Relaxed structures from a DFT study of CF2 adsorbed on hydroxylated bixbyite Y2O3(111), with 3.1 bridging OH per nm²

They can include metastable forms and reference structures, such as a clean host or a free molecule. Learned potentials proposed many of the starting structures, and made any amorphous part.

A slab (CF2H12O78Y48), relaxed in r2SCAN+rVV10 with the first 49 atoms held:
141
Lattice="14.9658 0 0 -7.4829 12.9608 0 0 0 28" pbc="T T F"
H -1.825 3.313 5.002
H 5.525 9.718 5.001
H -3.696 12.884 5
H 0.259 6.599 5.153
H -1.896 9.438 5.152
H 1.629 9.884 5.155
O -1.912 3.443 5.949
O 5.454 9.578 5.948
O -3.539 12.895 5.947
O 0.044 6.606 6.089
O -1.782 9.615 6.089
O 1.737 9.692 6.09
O 3.625 6.319 6.573
O -3.821 6.657 6.573
O 0.195 12.936 6.573
O 10.947 0.073 6.771
O 9.253 3.142 6.771
O 2.075 3.438 6.77
O 5.58 3.372 6.772
O 7.615 6.438 6.772
O 9.425 9.44 6.77
Y -1.958 5.545 7.085
Y 3.656 8.487 7.086
Y -1.699 11.879 7.085
Y 3.739 2.058 7.239
Y 7.326 2.067 7.162
Y 11.31 2.204 7.24
Y 9.509 5.306 7.162
Y 5.612 5.577 7.162
Y 7.397 8.688 7.24
Y 1.765 5.472 7.426
Y -0.001 8.637 7.362
Y -3.624 8.691 7.426
Y 1.857 11.748 7.427
Y 0.221 2.395 7.503
Y -5.519 11.567 7.505
Y 5.295 11.95 7.504
O 1.839 0.818 7.775
O 13.335 1.179 7.775
O 7.274 10.954 7.776
O 5.481 0.798 8.087
O 11.531 4.343 8.086
O -0.264 4.528 8.118
O 5.435 7.81 8.087
O 3.69 10.464 8.118
O -3.429 10.92 8.118
O -1.657 7.545 8.301
O 1.773 7.75 8.301
O -0.12 10.617 8.302
O 7.577 2.302 9.33
O 5.707 5.234 9.314
O 9.166 5.384 9.312
O 11.017 1.92 9.489
O 3.646 2.447 9.479
O 7.782 8.577 9.475
O 2.046 5.159 9.639
O -4.042 8.603 9.637
O 0.23 2.151 9.728
O -5.739 11.686 9.73
O 5.508 12.078 9.727
O 1.988 12.155 9.653
Y 2.1 0.947 10.107
Y 13.092 1.338 10.106
Y 7.253 10.661 10.107
Y 5.624 1.339 10.203
Y 10.986 4.181 10.188
Y 5.842 7.416 10.19
Y 0.004 4.326 10.312
Y -3.745 10.791 10.317
Y 3.734 10.799 10.317
Y 7.487 4.306 10.392
Y 3.969 4.447 10.48
Y 1.872 7.305 10.533
Y 9.346 7.29 10.487
Y -2.104 7.68 10.526
Y 0.22 10.922 10.524
Y 9.126 1.212 10.55
O -0.22 6.488 10.903
O 1.974 9.528 10.908
O -1.764 9.899 10.903
O 4.023 0.024 11.004
O 12.934 3.468 10.997
O 5.496 9.454 11.004
O 7.196 0.04 11.216
O 11.316 6.188 11.181
O 3.936 6.71 11.181
O 5.768 3.233 11.428
O 9.284 3.389 11.427
O 7.396 6.332 11.4
O 13.186 0.85 12.339
O 1.626 1.108 12.337
O 7.623 10.975 12.345
O 0.275 4.127 12.514
O -4.07 10.665 12.513
O 3.798 11.146 12.507
O 3.406 4.305 12.592
O 9.484 7.849 12.584
O 9.517 0.837 12.682
O -1.83 7.793 12.84
O 1.632 7.482 12.853
O 0.174 10.595 12.85
Y -0.202 6.244 13.144
Y -2.019 9.989 13.146
Y -1.723 3.153 13.192
Y 2.199 9.676 13.168
Y 5.638 9.857 13.206
Y -3.867 12.906 13.208
Y 7.484 12.949 13.282
Y 3.625 6.475 13.417
Y -3.722 6.595 13.412
Y 7.649 6.584 13.549
Y 0.117 12.726 13.46
Y 11.336 0.121 13.587
Y 1.908 3.075 13.574
Y 9.52 3.117 13.622
Y 5.289 3.437 13.557
Y 9.177 9.734 13.57
O 7.261 2.205 13.758
O -1.961 12.113 13.844
O -2.067 5.187 13.85
O 9.432 5.301 13.924
O 5.672 5.57 13.89
O 4.017 8.588 13.869
O 3.754 1.976 14.084
O 11.441 2.298 14.11
O 7.289 8.676 14.095
O -0.044 2.026 14.558
O 2.105 11.732 14.636
O 5.759 11.891 14.564
O -5.693 11.986 14.556
O 1.842 5.224 14.687
O -3.855 8.766 14.668
C 7.665 2.333 15.032
H -0.302 2.038 15.483
H 5.855 11.674 15.495
H -5.565 12.189 15.486
F 7.585 0.899 15.576
H 1.756 5.347 15.636
H -3.704 8.777 15.617
H 1.936 11.751 15.582
F 6.526 2.903 15.725

A slab (CF2H12O78Y48), relaxed in r2SCAN+rVV10 with the first 49 atoms held:
141
Lattice="14.9658 0 0 -7.4829 12.9608 0 0 0 28" pbc="T T F"
H -1.825 3.313 5.002
H 5.525 9.718 5.001
H -3.696 12.884 5
H 0.259 6.599 5.153
H -1.896 9.438 5.152
H 1.629 9.884 5.155
O -1.912 3.443 5.949
O 5.454 9.578 5.948
O -3.539 12.895 5.947
O 0.044 6.606 6.089
O -1.782 9.615 6.089
O 1.737 9.692 6.09
O 3.625 6.319 6.573
O -3.821 6.657 6.573
O 0.195 12.936 6.573
O 10.947 0.073 6.771
O 9.253 3.142 6.771
O 2.075 3.438 6.77
O 5.58 3.372 6.772
O 7.615 6.438 6.772
O 9.425 9.44 6.77
Y -1.958 5.545 7.085
Y 3.656 8.487 7.086
Y -1.699 11.879 7.085
Y 3.739 2.058 7.239
Y 7.326 2.067 7.162
Y 11.31 2.204 7.24
Y 9.509 5.306 7.162
Y 5.612 5.577 7.162
Y 7.397 8.688 7.24
Y 1.765 5.472 7.426
Y -0.001 8.637 7.362
Y -3.624 8.691 7.426
Y 1.857 11.748 7.427
Y 0.221 2.395 7.503
Y -5.519 11.567 7.505
Y 5.295 11.95 7.504
O 1.839 0.818 7.775
O 13.335 1.179 7.775
O 7.274 10.954 7.776
O 5.481 0.798 8.087
O 11.531 4.343 8.086
O -0.264 4.528 8.118
O 5.435 7.81 8.087
O 3.69 10.464 8.118
O -3.429 10.92 8.118
O -1.657 7.545 8.301
O 1.773 7.75 8.301
O -0.12 10.617 8.302
O 7.568 2.319 9.306
O 5.7 5.245 9.31
O 9.173 5.397 9.308
O 11.025 1.926 9.475
O 3.639 2.445 9.475
O 7.779 8.583 9.478
O 2.051 5.161 9.645
O -4.036 8.605 9.643
O 1.991 12.151 9.643
O 0.229 2.148 9.732
O -5.737 11.684 9.731
O 5.499 12.077 9.734
Y 2.1 0.948 10.109
Y 13.093 1.343 10.111
Y 7.257 10.669 10.089
Y 5.615 1.341 10.187
Y 10.992 4.188 10.187
Y 5.834 7.418 10.197
Y 0.008 4.327 10.323
Y -3.741 10.789 10.319
Y 3.718 10.797 10.331
Y 7.482 4.317 10.361
Y 9.127 1.217 10.484
Y 3.973 4.441 10.485
Y 9.349 7.295 10.488
Y -2.093 7.68 10.541
Y 0.211 10.94 10.524
Y 1.889 7.305 10.555
O -0.208 6.49 10.924
O 1.952 9.529 10.896
O -1.76 9.903 10.911
O 4.021 0.022 11.005
O 12.93 3.469 11.002
O 5.502 9.468 11.015
O 7.182 0.066 11.183
O 11.322 6.188 11.187
O 3.952 6.692 11.224
O 5.782 3.226 11.391
O 9.271 3.392 11.39
O 7.391 6.335 11.39
O 13.182 0.857 12.347
O 1.639 1.104 12.348
O 7.619 11 12.345
O 0.272 4.106 12.519
O -4.056 10.657 12.523
O 9.534 0.825 12.575
O 3.42 4.253 12.586
O 9.491 7.837 12.587
O 3.774 11.097 12.56
O 0.165 10.655 12.842
O 1.673 7.475 12.872
O -1.828 7.802 12.86
Y -1.765 3.158 13.208
Y -0.185 6.231 13.169
Y 2.085 9.718 13.187
Y -1.991 10.009 13.154
Y 5.737 9.962 13.164
Y -3.871 12.899 13.214
Y 0.002 0.022 13.305
Y -3.732 6.572 13.421
Y 0.075 12.917 13.431
Y 9.355 3.054 13.542
Y 5.457 3.298 13.544
Y 3.594 6.284 13.466
Y 7.628 6.567 13.539
Y 11.304 0.145 13.581
Y 1.927 3.053 13.584
Y 9.204 9.717 13.581
O 7.35 2.188 13.918
O -2.061 5.193 13.864
O 9.383 5.266 13.913
O 5.7 5.464 13.899
O 4.135 8.53 13.883
O -1.957 12.147 13.869
O 7.284 8.686 14.044
O 3.802 1.956 14.097
O 11.35 2.314 14.083
O -0.059 2.031 14.565
O 5.767 11.931 14.552
O -5.693 11.98 14.557
O 1.773 5.158 14.651
O -3.891 8.736 14.694
O 1.979 12.038 14.664
C 3.472 8.79 15.039
H -0.291 2.053 15.497
H 5.758 11.609 15.459
H -5.578 12.166 15.493
H 1.818 5.462 15.562
F 3.363 7.396 15.649
H -3.73 8.746 15.641
H 1.981 11.678 15.555
F 4.416 9.381 15.911

A slab (CF2H12O78Y48), relaxed in r2SCAN+rVV10 with the first 49 atoms held:
141
Lattice="14.9658 0 0 -7.4829 12.9608 0 0 0 28" pbc="T T F"
H -1.825 3.313 5.002
H 5.525 9.718 5.001
H -3.696 12.884 5
H 0.259 6.599 5.153
H -1.896 9.438 5.152
H 1.629 9.884 5.155
O -1.912 3.443 5.949
O 5.454 9.578 5.948
O -3.539 12.895 5.947
O 0.044 6.606 6.089
O -1.782 9.615 6.089
O 1.737 9.692 6.09
O 3.625 6.319 6.573
O -3.821 6.657 6.573
O 0.195 12.936 6.573
O 10.947 0.073 6.771
O 9.253 3.142 6.771
O 2.075 3.438 6.77
O 5.58 3.372 6.772
O 7.615 6.438 6.772
O 9.425 9.44 6.77
Y -1.958 5.545 7.085
Y 3.656 8.487 7.086
Y -1.699 11.879 7.085
Y 3.739 2.058 7.239
Y 7.326 2.067 7.162
Y 11.31 2.204 7.24
Y 9.509 5.306 7.162
Y 5.612 5.577 7.162
Y 7.397 8.688 7.24
Y 1.765 5.472 7.426
Y -0.001 8.637 7.362
Y -3.624 8.691 7.426
Y 1.857 11.748 7.427
Y 0.221 2.395 7.503
Y -5.519 11.567 7.505
Y 5.295 11.95 7.504
O 1.839 0.818 7.775
O 13.335 1.179 7.775
O 7.274 10.954 7.776
O 5.481 0.798 8.087
O 11.531 4.343 8.086
O -0.264 4.528 8.118
O 5.435 7.81 8.087
O 3.69 10.464 8.118
O -3.429 10.92 8.118
O -1.657 7.545 8.301
O 1.773 7.75 8.301
O -0.12 10.617 8.302
O 7.576 2.322 9.314
O 5.717 5.241 9.313
O 9.178 5.404 9.329
O 11.018 1.93 9.481
O 3.644 2.447 9.476
O 7.791 8.575 9.489
O 2.052 5.155 9.636
O 1.986 12.151 9.639
O 0.229 2.144 9.728
O -4.041 8.602 9.652
O -5.735 11.688 9.727
O 5.501 12.08 9.727
Y 2.103 0.946 10.107
Y 13.093 1.341 10.105
Y 7.256 10.664 10.106
Y 5.617 1.346 10.19
Y 10.992 4.197 10.203
Y 5.85 7.42 10.189
Y 0.008 4.317 10.316
Y -3.74 10.79 10.318
Y 3.728 10.798 10.31
Y 7.489 4.326 10.39
Y 9.126 1.21 10.482
Y 3.976 4.444 10.488
Y 1.881 7.294 10.526
Y 9.354 7.292 10.547
Y -2.089 7.684 10.527
Y 0.214 10.927 10.534
O -0.211 6.479 10.902
O 1.967 9.522 10.902
O -1.76 9.903 10.91
O 4.027 0.027 11.005
O 12.932 3.467 11
O 5.488 9.463 10.992
O 7.182 0.051 11.184
O 11.332 6.207 11.207
O 3.947 6.702 11.181
O 5.784 3.232 11.402
O 9.276 3.381 11.435
O 7.386 6.341 11.432
O 13.193 0.846 12.333
O 1.648 1.109 12.346
O 7.633 10.992 12.336
O 0.285 4.098 12.51
O -4.074 10.668 12.509
O 3.761 11.134 12.51
O 9.525 0.796 12.594
O 3.428 4.286 12.587
O 9.478 7.813 12.678
O 1.648 7.474 12.838
O -1.772 7.814 12.859
O 0.183 10.632 12.855
Y -0.161 6.214 13.146
Y 2.17 9.659 13.142
Y -1.757 3.151 13.203
Y 5.604 9.891 13.186
Y -1.999 10.021 13.168
Y -3.876 12.909 13.207
Y 0.008 0.001 13.282
Y 3.632 6.438 13.413
Y 0.059 12.859 13.422
Y -3.602 6.69 13.468
Y 11.344 0.113 13.569
Y 9.342 2.86 13.56
Y 1.948 3.077 13.571
Y 5.44 3.33 13.551
Y 7.514 6.679 13.616
Y 9.186 9.747 13.584
O -2.028 5.195 13.834
O 9.369 5.183 13.8
O 7.309 2.126 13.912
O 5.662 5.516 13.921
O 4.017 8.577 13.85
O -1.968 12.139 13.873
O 3.809 1.969 14.093
O 11.377 2.261 14.067
O 7.241 8.749 14.076
O -0.049 2.032 14.555
O -3.749 8.894 14.646
O 5.744 11.907 14.555
O -5.698 11.992 14.564
O 1.82 5.235 14.669
O 2.034 11.947 14.689
C 9.802 5.475 15.039
H -0.291 2.043 15.485
H 5.857 11.676 15.481
H -5.562 12.185 15.495
H 1.735 5.359 15.618
H -3.672 8.78 15.597
H 1.972 11.809 15.638
F 8.546 6.224 15.652
F 9.669 4.248 15.765

A slab (CF2H12O78Y48), relaxed in r2SCAN+rVV10 with the first 49 atoms held:
141
Lattice="14.9658 0 0 -7.4829 12.9608 0 0 0 28" pbc="T T F"
H -1.825 3.313 5.002
H 5.525 9.718 5.001
H -3.696 12.884 5
H 0.259 6.599 5.153
H -1.896 9.438 5.152
H 1.629 9.884 5.155
O -1.912 3.443 5.949
O 5.454 9.578 5.948
O -3.539 12.895 5.947
O 0.044 6.606 6.089
O -1.782 9.615 6.089
O 1.737 9.692 6.09
O 3.625 6.319 6.573
O -3.821 6.657 6.573
O 0.195 12.936 6.573
O 10.947 0.073 6.771
O 9.253 3.142 6.771
O 2.075 3.438 6.77
O 5.58 3.372 6.772
O 7.615 6.438 6.772
O 9.425 9.44 6.77
Y -1.958 5.545 7.085
Y 3.656 8.487 7.086
Y -1.699 11.879 7.085
Y 3.739 2.058 7.239
Y 7.326 2.067 7.162
Y 11.31 2.204 7.24
Y 9.509 5.306 7.162
Y 5.612 5.577 7.162
Y 7.397 8.688 7.24
Y 1.765 5.472 7.426
Y -0.001 8.637 7.362
Y -3.624 8.691 7.426
Y 1.857 11.748 7.427
Y 0.221 2.395 7.503
Y -5.519 11.567 7.505
Y 5.295 11.95 7.504
O 1.839 0.818 7.775
O 13.335 1.179 7.775
O 7.274 10.954 7.776
O 5.481 0.798 8.087
O 11.531 4.343 8.086
O -0.264 4.528 8.118
O 5.435 7.81 8.087
O 3.69 10.464 8.118
O -3.429 10.92 8.118
O -1.657 7.545 8.301
O 1.773 7.75 8.301
O -0.12 10.617 8.302
O 7.573 2.318 9.305
O 5.713 5.246 9.309
O 9.178 5.419 9.319
O 11.03 1.929 9.475
O 3.644 2.447 9.473
O 7.779 8.579 9.489
O 2.05 5.154 9.639
O 1.988 12.147 9.636
O 0.229 2.146 9.731
O -4.047 8.61 9.658
O -5.734 11.683 9.738
O 5.504 12.079 9.734
Y 2.107 0.948 10.111
Y 13.095 1.343 10.113
Y 7.259 10.663 10.11
Y 5.623 1.346 10.186
Y 10.994 4.198 10.193
Y 5.846 7.411 10.193
Y 0.01 4.317 10.322
Y -3.724 10.799 10.319
Y 3.718 10.807 10.302
Y 7.49 4.323 10.368
Y 9.132 1.215 10.479
Y 3.978 4.44 10.485
Y 1.88 7.288 10.531
Y 9.335 7.302 10.537
Y -2.1 7.686 10.538
Y 0.216 10.933 10.538
O -0.215 6.479 10.9
O 1.971 9.519 10.907
O -1.748 9.903 10.911
O 4.032 0.031 11
O 12.931 3.474 11.011
O 5.478 9.466 10.991
O 7.191 0.059 11.185
O 11.3 6.208 11.213
O 3.949 6.7 11.183
O 5.789 3.231 11.389
O 9.28 3.374 11.375
O 7.388 6.328 11.431
O 13.194 0.854 12.349
O 1.647 1.11 12.341
O 7.612 10.941 12.372
O 0.278 4.117 12.527
O -4.017 10.686 12.523
O 3.765 11.139 12.52
O 9.552 0.816 12.575
O 3.439 4.289 12.581
O 9.405 7.836 12.677
O -1.814 7.788 12.823
O 1.647 7.46 12.852
O 0.199 10.638 12.857
Y -0.196 6.234 13.143
Y 2.16 9.643 13.139
Y 5.54 9.937 13.148
Y -1.75 3.155 13.219
Y -1.971 10.004 13.179
Y -3.84 12.928 13.218
Y -7.466 12.956 13.292
Y 3.669 6.424 13.419
Y -3.71 6.588 13.441
Y 0.094 12.897 13.425
Y 9.373 3.009 13.526
Y 5.461 3.321 13.542
Y 11.329 0.152 13.589
Y 1.957 3.086 13.575
Y 7.705 6.463 13.629
Y 9.28 9.789 13.592
O 4.027 8.577 13.822
O 7.356 2.181 13.908
O -2.056 5.196 13.875
O 9.437 5.197 13.85
O 5.727 5.481 13.919
O -1.932 12.152 13.872
O 3.82 1.981 14.092
O 11.372 2.299 14.099
O 7.155 8.719 14.263
O -5.653 12.046 14.527
O -0.044 2.03 14.554
O -3.692 8.81 14.609
O 5.746 11.899 14.553
O 1.891 5.218 14.69
O 2.033 11.982 14.696
C 7.87 8.895 15.4
H -0.265 2.022 15.489
H 5.874 11.61 15.463
H -5.585 12.085 15.485
H 1.808 5.343 15.639
H -3.8 8.806 15.565
H 1.97 11.841 15.644
F 8.216 7.393 15.763
F 6.993 9.195 16.421

A slab (CF2H12O78Y48), relaxed in r2SCAN+rVV10 with the first 49 atoms held:
141
Lattice="14.9658 0 0 -7.4829 12.9608 0 0 0 28" pbc="T T F"
H -1.825 3.313 5.002
H 5.525 9.718 5.001
H -3.696 12.884 5
H 0.259 6.599 5.153
H -1.896 9.438 5.152
H 1.629 9.884 5.155
O -1.912 3.443 5.949
O 5.454 9.578 5.948
O -3.539 12.895 5.947
O 0.044 6.606 6.089
O -1.782 9.615 6.089
O 1.737 9.692 6.09
O 3.625 6.319 6.573
O -3.821 6.657 6.573
O 0.195 12.936 6.573
O 10.947 0.073 6.771
O 9.253 3.142 6.771
O 2.075 3.438 6.77
O 5.58 3.372 6.772
O 7.615 6.438 6.772
O 9.425 9.44 6.77
Y -1.958 5.545 7.085
Y 3.656 8.487 7.086
Y -1.699 11.879 7.085
Y 3.739 2.058 7.239
Y 7.326 2.067 7.162
Y 11.31 2.204 7.24
Y 9.509 5.306 7.162
Y 5.612 5.577 7.162
Y 7.397 8.688 7.24
Y 1.765 5.472 7.426
Y -0.001 8.637 7.362
Y -3.624 8.691 7.426
Y 1.857 11.748 7.427
Y 0.221 2.395 7.503
Y -5.519 11.567 7.505
Y 5.295 11.95 7.504
O 1.839 0.818 7.775
O 13.335 1.179 7.775
O 7.274 10.954 7.776
O 5.481 0.798 8.087
O 11.531 4.343 8.086
O -0.264 4.528 8.118
O 5.435 7.81 8.087
O 3.69 10.464 8.118
O -3.429 10.92 8.118
O -1.657 7.545 8.301
O 1.773 7.75 8.301
O -0.12 10.617 8.302
O 7.559 2.325 9.318
O 5.706 5.242 9.317
O 9.171 5.386 9.306
O 11.016 1.924 9.474
O 3.64 2.445 9.479
O 7.782 8.586 9.469
O 2.045 5.155 9.638
O -4.021 8.612 9.634
O 1.993 12.149 9.648
O 0.222 2.143 9.726
O -5.735 11.68 9.735
O 5.503 12.076 9.734
Y 2.094 0.949 10.111
Y 13.088 1.341 10.106
Y 7.253 10.662 10.111
Y 5.607 1.365 10.205
Y 10.986 4.187 10.185
Y 5.827 7.414 10.195
Y 0.001 4.318 10.318
Y -3.731 10.793 10.312
Y 3.735 10.796 10.325
Y 7.464 4.313 10.391
Y 9.363 7.3 10.439
Y 9.121 1.217 10.486
Y 3.97 4.441 10.502
Y 1.881 7.283 10.536
Y -2.081 7.682 10.534
Y 0.228 10.937 10.535
O -0.216 6.478 10.912
O 1.974 9.516 10.913
O -1.744 9.905 10.912
O 4.021 0.02 10.995
O 12.917 3.46 10.998
O 5.492 9.454 11.016
O 7.179 0.061 11.187
O 11.33 6.195 11.175
O 3.938 6.689 11.218
O 9.271 3.391 11.402
O 7.436 6.363 11.36
O 5.766 3.244 11.462
O 13.16 0.855 12.345
O 1.616 1.098 12.344
O 7.619 10.977 12.351
O 0.245 4.071 12.504
O -4.041 10.651 12.518
O 3.772 11.113 12.541
O 9.516 0.832 12.59
O 3.379 4.281 12.573
O 9.505 7.863 12.557
O 1.635 7.46 12.857
O -1.824 7.804 12.866
O 0.2 10.649 12.857
Y 2.176 9.648 13.148
Y -1.964 10.014 13.146
Y -1.778 3.134 13.201
Y -0.208 6.196 13.177
Y 5.615 9.831 13.223
Y -3.885 12.885 13.187
Y 7.463 12.956 13.284
Y -3.689 6.584 13.41
Y 0.068 12.908 13.419
Y 9.345 3.043 13.545
F 5.871 5.617 13.54
Y 3.51 6.386 13.496
Y 7.827 6.673 13.459
Y 11.301 0.135 13.577
Y 1.907 3.099 13.602
Y 9.192 9.769 13.568
Y 5.314 3.339 13.69
O 7.318 2.208 13.946
O -2.083 5.173 13.854
O 9.431 5.274 13.92
O 4.01 8.525 13.886
O -1.959 12.148 13.872
O 3.764 1.916 14.061
O 11.334 2.299 14.1
O 7.318 8.686 14.103
O -0.079 2.009 14.566
O 1.474 5.256 14.62
O 5.729 11.88 14.56
O -5.706 11.977 14.557
O -3.917 8.72 14.694
O 2.009 11.989 14.703
F 4.114 4.788 15.078
H -0.318 2.046 15.495
H 1.751 5.322 15.538
H 5.84 11.688 15.495
H -5.568 12.189 15.484
H -3.76 8.732 15.642
H 1.939 11.853 15.652
C 5.963 2.435 16.18
O 6.327 1.74 16.992

A slab (CF2H12O78Y48), relaxed in r2SCAN+rVV10 with the first 49 atoms held:
141
Lattice="14.9658 0 0 -7.4829 12.9608 0 0 0 28" pbc="T T F"
H -1.825 3.313 5.002
H 5.525 9.718 5.001
H -3.696 12.884 5
H 0.259 6.599 5.153
H -1.896 9.438 5.152
H 1.629 9.884 5.155
O -1.912 3.443 5.949
O 5.454 9.578 5.948
O -3.539 12.895 5.947
O 0.044 6.606 6.089
O -1.782 9.615 6.089
O 1.737 9.692 6.09
O 3.625 6.319 6.573
O -3.821 6.657 6.573
O 0.195 12.936 6.573
O 10.947 0.073 6.771
O 9.253 3.142 6.771
O 2.075 3.438 6.77
O 5.58 3.372 6.772
O 7.615 6.438 6.772
O 9.425 9.44 6.77
Y -1.958 5.545 7.085
Y 3.656 8.487 7.086
Y -1.699 11.879 7.085
Y 3.739 2.058 7.239
Y 7.326 2.067 7.162
Y 11.31 2.204 7.24
Y 9.509 5.306 7.162
Y 5.612 5.577 7.162
Y 7.397 8.688 7.24
Y 1.765 5.472 7.426
Y -0.001 8.637 7.362
Y -3.624 8.691 7.426
Y 1.857 11.748 7.427
Y 0.221 2.395 7.503
Y -5.519 11.567 7.505
Y 5.295 11.95 7.504
O 1.839 0.818 7.775
O 13.335 1.179 7.775
O 7.274 10.954 7.776
O 5.481 0.798 8.087
O 11.531 4.343 8.086
O -0.264 4.528 8.118
O 5.435 7.81 8.087
O 3.69 10.464 8.118
O -3.429 10.92 8.118
O -1.657 7.545 8.301
O 1.773 7.75 8.301
O -0.12 10.617 8.302
O 7.572 2.323 9.296
O 5.716 5.238 9.297
O 9.165 5.389 9.295
O 11.038 1.928 9.471
O 3.639 2.43 9.473
O 7.77 8.595 9.474
O 2.044 5.137 9.64
O -4.051 8.622 9.638
O 1.992 12.148 9.648
O 0.237 2.153 9.748
O -5.72 11.673 9.748
O 5.485 12.077 9.75
Y 2.097 0.942 10.094
Y 13.098 1.345 10.118
Y 7.243 10.667 10.124
Y 5.622 1.356 10.183
Y 10.994 4.189 10.183
Y 5.835 7.423 10.185
Y 9.139 1.235 10.447
Y 0.011 4.342 10.36
Y 7.483 4.323 10.361
Y -3.716 10.772 10.353
Y 3.706 10.786 10.371
Y 3.988 4.433 10.472
Y 1.894 7.255 10.522
Y 9.327 7.293 10.463
Y -2.145 7.662 10.491
Y 0.23 10.961 10.535
O -0.247 6.516 10.912
O 1.921 9.483 10.947
O -1.714 9.884 10.934
O 4.032 0.014 11.019
O 12.945 3.483 11.02
O 5.473 9.463 11.033
O 7.191 0.11 11.185
O 11.265 6.172 11.153
O 3.977 6.669 11.157
O 5.799 3.227 11.383
O 9.277 3.395 11.384
O 7.394 6.34 11.374
O 13.189 0.871 12.351
O 1.665 1.064 12.362
O 7.636 10.992 12.352
O 9.565 0.854 12.541
O 0.298 4.198 12.597
O 3.464 4.235 12.561
O 9.455 7.865 12.552
O -3.929 10.663 12.62
O 3.682 11.104 12.599
O -2.016 7.784 12.72
O 1.726 7.288 12.772
O 0.211 10.813 12.823
Y -1.735 3.213 13.229
Y -0.288 6.429 13.172
Y 2.022 9.475 13.199
Y 5.554 9.844 13.24
Y -1.809 9.86 13.183
Y -3.973 12.906 13.157
Y 7.455 12.954 13.298
Y 7.712 0.039 13.389
Y 3.695 6.379 13.421
Y 11.167 6.569 13.403
Y 9.376 3.084 13.537
Y 7.634 6.599 13.526
Y 11.324 0.161 13.582
Y 1.969 3.111 13.59
Y 5.463 3.335 13.556
Y 9.181 9.721 13.576
O 7.365 2.203 13.911
O -2.08 5.247 13.872
O 9.359 5.271 13.915
O 5.752 5.497 13.871
O 3.96 8.54 13.885
F -1.924 12.185 13.968
O 3.841 1.889 14.074
O 11.368 2.351 14.067
O 7.268 8.696 14.095
F -0.048 8.599 14.331
O -0.035 2.037 14.563
O 5.73 11.906 14.57
O -5.708 11.985 14.566
O -3.985 8.62 14.736
O 1.989 12.379 14.837
O 2.322 5.018 14.873
H -0.257 2.052 15.498
H 5.832 11.7 15.503
H -5.581 12.193 15.495
H -3.829 8.583 15.683
H 2.123 5.229 15.787
H 1.905 12.197 15.775
C 4.826 3.175 16.228
O 4.308 2.904 17.193
